Relaxed structures: P4/nmm SnO(001) on R-3c LaAlO3(01-12)

2 cells of SnO(001) on 1 of LaAlO3(01-12), with [1-10] along [01-1-1]; the film is strained by −0.4% and −0.6% in the plane and +0.6% along its normal. The learned potential PET-MAD placed the film on the substrate, for up to three pairs of terminations. DFT then relaxed up to 6 Å on each side of the interface, with the rest of the substrate held and the rest of the film rigid, and the same atoms of each slab alone.

The strained slab of P4/nmm SnO(001) alone (20 O and 20 Sn atoms), relaxed in r2SCAN+rVV10:
40
Lattice="5.3394 0 0 0 5.3496 0 0 0 35.84" pbc="T T F"
Sn 0.019 0.771 7.1
Sn 2.689 3.446 7.1
O 1.353 2.109 8.263
O 4.023 2.109 8.264
O 1.353 4.783 8.263
O 4.023 4.784 8.263
Sn 2.688 0.771 9.422
Sn 0.018 3.446 9.422
Sn 0.018 0.766 11.962
Sn 2.687 3.441 11.962
O 1.352 2.103 13.121
O 4.022 2.103 13.121
O 1.352 4.778 13.121
O 4.022 4.778 13.121
Sn 2.687 0.766 14.279
Sn 0.018 3.441 14.279
Sn 0.018 0.766 16.761
Sn 2.687 3.441 16.761
O 1.352 2.103 17.92
O 4.022 2.103 17.92
O 1.352 4.778 17.92
O 4.022 4.778 17.92
Sn 2.687 0.766 19.079
Sn 0.018 3.441 19.079
Sn 0.018 0.766 21.561
Sn 2.687 3.441 21.561
O 1.352 2.103 22.719
O 4.022 2.103 22.719
O 1.352 4.778 22.719
O 4.022 4.778 22.719
Sn 2.687 0.766 23.878
Sn 0.018 3.441 23.878
Sn 0.02 0.774 26.46
Sn 2.689 3.449 26.46
O 1.353 2.112 27.618
O 4.023 2.112 27.619
O 1.354 4.787 27.619
O 4.023 4.787 27.618
Sn 2.69 0.775 28.787
Sn 0.02 3.45 28.787
